Relaxed structures: Cu(001) on LiYF4(112) (scheelite structure)

The metal film is strained to fit the substrate, and the learned potential PET-MAD placed it. DFT then relaxed the substrate's upper half and the film's two nearest planes, with the rest of the film rigid.

The interface (60 Cu, 48 F, 12 Li and 12 Y atoms), relaxed in r2SCAN+rVV10:
132
Lattice="-7.2613 0 0 0 -12.9246 0 0 0 26.7606" pbc="T T F"
F -1.198 -12.116 5.5
F -1.198 -5.653 5.5
F -3.721 -7.757 5.834
F -3.721 -1.295 5.834
F -5.635 -11.895 5.938
F -5.635 -5.433 5.938
F -7.106 -8.415 6.214
F -7.106 -1.952 6.214
Li -5.363 -7.232 6.499
Li -5.363 -0.77 6.499
Y -7.234 -10.68 6.705
Li -3.734 -10.655 6.659
F -2.033 -9.696 6.669
Y -1.832 -7.395 6.69
Y -7.234 -4.217 6.705
Li -3.734 -4.193 6.659
F -2.033 -3.234 6.669
Y -1.832 -0.933 6.69
F -5.236 -9.964 7.533
F -5.236 -3.502 7.533
F -3.098 -12.146 7.56
F -3.098 -5.683 7.56
F -0.351 -12.516 7.891
F -0.351 -6.054 7.891
F -5.026 -7.472 8.483
F -5.026 -1.01 8.483
F -0.229 -9.855 8.804
F -2.23 -7.755 8.842
F -0.229 -3.393 8.804
F -2.23 -1.293 8.842
F -3.422 -10.306 9.544
F -3.422 -3.844 9.544
Y -3.631 -12.582 9.683
Li 0 -12.582 9.683
Y -5.446 -9.351 9.684
Li -1.815 -9.351 9.684
Y -3.631 -6.119 9.683
Li 0 -6.119 9.683
Y -5.446 -2.888 9.684
Li -1.815 -2.888 9.684
F -5.656 -11.618 9.802
F -5.658 -5.156 9.828
F -1.612 -12.107 10.549
F -6.857 -7.737 10.523
F -6.849 -1.273 10.514
F -1.615 -5.652 10.572
F -4.068 -7.973 10.889
F -4.044 -1.526 10.869
F -1.428 -9.522 11.487
F -1.387 -3.072 11.482
F -3.875 -11.932 11.85
F -5.922 -9.796 11.815
F -5.876 -3.297 11.84
F -3.873 -5.424 11.879
F -7.069 -12.295 12.576
F -7.058 -5.86 12.627
Li -5.435 -11.368 12.691
Y -1.869 -11.368 12.691
Y 0 -8.133 12.664
Li -5.459 -4.882 12.686
Y -1.863 -4.89 12.722
Y -7.227 -1.636 12.661
Li -3.675 -8.257 12.774
Li -3.67 -1.72 12.756
F -2.029 -7.188 12.901
F -2.009 -0.718 12.911
F -3.312 -9.965 13.5
F -3.231 -3.375 13.528
F -5.29 -1.151 13.484
F -5.322 -7.83 13.573
F -0.494 -9.97 13.813
F -0.445 -3.471 13.793
Cu -3.083 -10.786 15.826
Cu -5.474 -8.162 15.795
Cu -3.078 -3.052 15.772
Cu -5.473 -0.448 15.782
Cu -5.485 -10.807 15.913
Cu -0.647 -10.818 15.86
Cu -3.035 -8.163 15.912
Cu -0.64 -8.147 15.943
Cu -0.644 -5.651 15.895
Cu -5.473 -5.582 15.907
Cu -3.049 -5.63 15.884
Cu -5.481 -3.045 15.915
Cu -0.635 -2.995 15.867
Cu -3.031 -0.401 15.854
Cu -0.635 -0.424 15.876
Cu -6.686 -12.081 17.628
Cu -4.27 -12.088 17.615
Cu -1.852 -12.055 17.626
Cu -6.684 -9.48 17.613
Cu -4.273 -9.474 17.605
Cu -1.853 -9.503 17.625
Cu -6.671 -6.905 17.642
Cu -4.273 -6.908 17.634
Cu -6.699 -4.316 17.639
Cu -4.259 -4.308 17.631
Cu -1.851 -4.297 17.61
Cu -6.685 -1.719 17.616
Cu -4.257 -1.725 17.591
Cu -1.858 -1.748 17.602
Cu -1.852 -6.892 17.67
Cu -5.479 -10.778 19.436
Cu -3.059 -10.778 19.436
Cu -0.638 -10.778 19.436
Cu -5.479 -8.193 19.436
Cu -3.059 -8.193 19.436
Cu -0.638 -8.193 19.436
Cu -5.479 -5.608 19.436
Cu -3.059 -5.608 19.436
Cu -0.638 -5.608 19.436
Cu -5.479 -3.023 19.436
Cu -3.059 -3.023 19.436
Cu -0.638 -3.023 19.436
Cu -5.479 -0.438 19.436
Cu -3.059 -0.438 19.436
Cu -0.638 -0.438 19.436
Cu -6.69 -12.07 21.216
Cu -4.269 -12.07 21.216
Cu -1.849 -12.07 21.216
Cu -6.69 -9.485 21.216
Cu -4.269 -9.485 21.216
Cu -1.849 -9.485 21.216
Cu -6.69 -6.9 21.216
Cu -4.269 -6.9 21.216
Cu -1.849 -6.9 21.216
Cu -6.69 -4.316 21.216
Cu -4.269 -4.316 21.216
Cu -1.849 -4.316 21.216
Cu -6.69 -1.731 21.216
Cu -4.269 -1.731 21.216
Cu -1.849 -1.731 21.216

The substrate's slab alone (48 F, 12 Li and 12 Y atoms), relaxed in r2SCAN+rVV10:
72
Lattice="-7.2613 0 0 0 -12.9246 0 0 0 26.7606" pbc="T T F"
F -1.198 -12.116 5.5
F -1.198 -5.653 5.5
F -3.721 -7.757 5.834
F -3.721 -1.295 5.834
F -5.635 -11.895 5.938
F -5.635 -5.433 5.938
F -7.106 -8.415 6.214
F -7.106 -1.952 6.214
Li -5.363 -7.232 6.499
Li -5.363 -0.77 6.499
Y -7.234 -10.68 6.705
Li -3.734 -10.655 6.659
F -2.033 -9.696 6.669
Y -1.832 -7.395 6.69
Y -7.234 -4.217 6.705
Li -3.734 -4.193 6.659
F -2.033 -3.234 6.669
Y -1.832 -0.933 6.69
F -5.236 -9.964 7.533
F -5.236 -3.502 7.533
F -3.098 -12.146 7.56
F -3.098 -5.683 7.56
F -0.351 -12.516 7.891
F -0.351 -6.054 7.891
F -5.026 -7.472 8.483
F -5.026 -1.01 8.483
F -0.229 -9.855 8.804
F -2.23 -7.755 8.842
F -0.229 -3.393 8.804
F -2.23 -1.293 8.842
F -3.422 -10.306 9.544
F -3.422 -3.844 9.544
Y -3.631 -12.582 9.683
Li 0 -12.582 9.683
Y -5.446 -9.351 9.684
Li -1.815 -9.351 9.684
Y -3.631 -6.119 9.683
Li 0 -6.119 9.683
Y -5.446 -2.888 9.684
Li -1.815 -2.888 9.684
F -5.654 -11.617 9.794
F -5.655 -5.156 9.796
F -6.848 -7.715 10.525
F -6.842 -1.249 10.528
F -1.591 -12.09 10.57
F -1.593 -5.63 10.57
F -4.048 -7.994 10.889
F -4.043 -1.534 10.884
F -1.468 -9.43 11.473
F -1.449 -2.97 11.468
F -3.859 -11.966 11.833
F -5.987 -9.798 11.802
F -3.861 -5.49 11.832
F -5.979 -3.335 11.804
F -7.061 -12.245 12.709
Li -5.374 -11.299 12.701
Y -1.859 -11.26 12.665
Y -7.258 -8.087 12.673
F -7.06 -5.789 12.698
Li -5.39 -4.855 12.682
Y -1.857 -4.793 12.664
Y -7.247 -1.624 12.676
Li -3.713 -8.227 12.864
Li -3.698 -1.744 12.856
F -1.996 -7.073 13.15
F -1.992 -0.612 13.152
F -3.443 -10.031 13.432
F -3.414 -3.54 13.428
F -5.37 -7.716 13.523
F -5.358 -1.238 13.513
F -0.623 -9.826 13.869
F -0.603 -3.369 13.868

The substrate's slab alone (48 F, 12 Li and 12 Y atoms), relaxed in r2SCAN+rVV10:
72
Lattice="-7.2613 0 0 0 -12.9246 0 0 0 26.7606" pbc="T T F"
F -1.198 -12.116 5.5
F -1.198 -5.653 5.5
F -3.721 -7.757 5.834
F -3.721 -1.295 5.834
F -5.635 -11.895 5.938
F -5.635 -5.433 5.938
F -7.106 -8.415 6.214
F -7.106 -1.952 6.214
Li -5.363 -7.232 6.499
Li -5.363 -0.77 6.499
Y -7.234 -10.68 6.705
Li -3.734 -10.655 6.659
F -2.033 -9.696 6.669
Y -1.832 -7.395 6.69
Y -7.234 -4.217 6.705
Li -3.734 -4.193 6.659
F -2.033 -3.234 6.669
Y -1.832 -0.933 6.69
F -5.236 -9.964 7.533
F -5.236 -3.502 7.533
F -3.098 -12.146 7.56
F -3.098 -5.683 7.56
F -0.351 -12.516 7.891
F -0.351 -6.054 7.891
F -5.026 -7.472 8.483
F -5.026 -1.01 8.483
F -0.229 -9.855 8.804
F -2.23 -7.755 8.842
F -0.229 -3.393 8.804
F -2.23 -1.293 8.842
F -3.422 -10.306 9.544
F -3.422 -3.844 9.544
Y -3.631 -12.582 9.683
Li 0 -12.582 9.683
Y -5.446 -9.351 9.684
Li -1.815 -9.351 9.684
Y -3.631 -6.119 9.683
Li 0 -6.119 9.683
Y -5.446 -2.888 9.684
Li -1.815 -2.888 9.684
F -5.655 -11.627 9.822
F -5.655 -5.164 9.822
F -6.85 -7.717 10.524
F -6.85 -1.254 10.524
F -1.588 -12.08 10.564
F -1.588 -5.618 10.564
F -4.053 -7.998 10.885
F -4.053 -1.536 10.885
F -1.47 -9.419 11.475
F -1.47 -2.957 11.475
F -3.844 -11.97 11.833
F -5.983 -9.789 11.805
F -3.844 -5.508 11.833
F -5.983 -3.327 11.805
F -7.048 -12.238 12.698
Li -5.346 -11.278 12.708
Y -1.847 -11.256 12.662
Y -7.251 -8.078 12.675
F -7.048 -5.776 12.698
Li -5.346 -4.816 12.708
Y -1.847 -4.794 12.662
Y -7.251 -1.615 12.675
Li -3.722 -8.241 12.865
Li -3.722 -1.779 12.865
F -1.977 -7.059 13.152
F -1.977 -0.597 13.152
F -3.449 -10.043 13.43
F -3.449 -3.58 13.43
F -5.363 -7.718 13.534
F -5.363 -1.256 13.534
F -0.623 -9.819 13.866
F -0.623 -3.357 13.866

The strained film alone (60 Cu atoms), relaxed in r2SCAN+rVV10:
60
Lattice="-7.2613 0 0 0 -12.9246 0 0 0 26.7606" pbc="T T F"
Cu -5.613 -10.722 16.107
Cu -3.192 -10.722 16.107
Cu -0.772 -10.722 16.107
Cu -5.613 -8.137 16.107
Cu -3.192 -8.137 16.107
Cu -0.772 -8.137 16.107
Cu -5.613 -5.553 16.107
Cu -3.192 -5.553 16.107
Cu -0.772 -5.553 16.107
Cu -5.613 -2.968 16.107
Cu -3.192 -2.968 16.107
Cu -0.772 -2.968 16.107
Cu -5.613 -0.383 16.107
Cu -3.192 -0.383 16.107
Cu -0.772 -0.383 16.107
Cu -6.824 -12.015 17.861
Cu -4.404 -12.015 17.861
Cu -1.983 -12.015 17.861
Cu -6.824 -9.43 17.861
Cu -4.404 -9.43 17.861
Cu -1.983 -9.43 17.861
Cu -6.824 -6.845 17.861
Cu -4.404 -6.845 17.861
Cu -1.983 -6.845 17.861
Cu -6.824 -4.26 17.861
Cu -4.404 -4.26 17.861
Cu -1.983 -4.26 17.861
Cu -6.824 -1.675 17.861
Cu -4.404 -1.675 17.861
Cu -1.983 -1.675 17.861
Cu -5.615 -10.721 19.689
Cu -3.195 -10.721 19.689
Cu -0.774 -10.721 19.689
Cu -5.615 -8.136 19.689
Cu -3.195 -8.136 19.689
Cu -0.774 -8.136 19.689
Cu -5.615 -5.551 19.689
Cu -3.195 -5.551 19.689
Cu -0.774 -5.551 19.689
Cu -5.615 -2.966 19.689
Cu -3.195 -2.966 19.689
Cu -0.774 -2.966 19.689
Cu -5.615 -0.381 19.689
Cu -3.195 -0.381 19.689
Cu -0.774 -0.381 19.689
Cu -6.825 -12.013 21.469
Cu -4.405 -12.013 21.469
Cu -1.984 -12.013 21.469
Cu -6.825 -9.429 21.469
Cu -4.405 -9.429 21.469
Cu -1.984 -9.429 21.469
Cu -6.825 -6.844 21.469
Cu -4.405 -6.844 21.469
Cu -1.984 -6.844 21.469
Cu -6.825 -4.259 21.469
Cu -4.405 -4.259 21.469
Cu -1.984 -4.259 21.469
Cu -6.825 -1.674 21.469
Cu -4.405 -1.674 21.469
Cu -1.984 -1.674 21.469
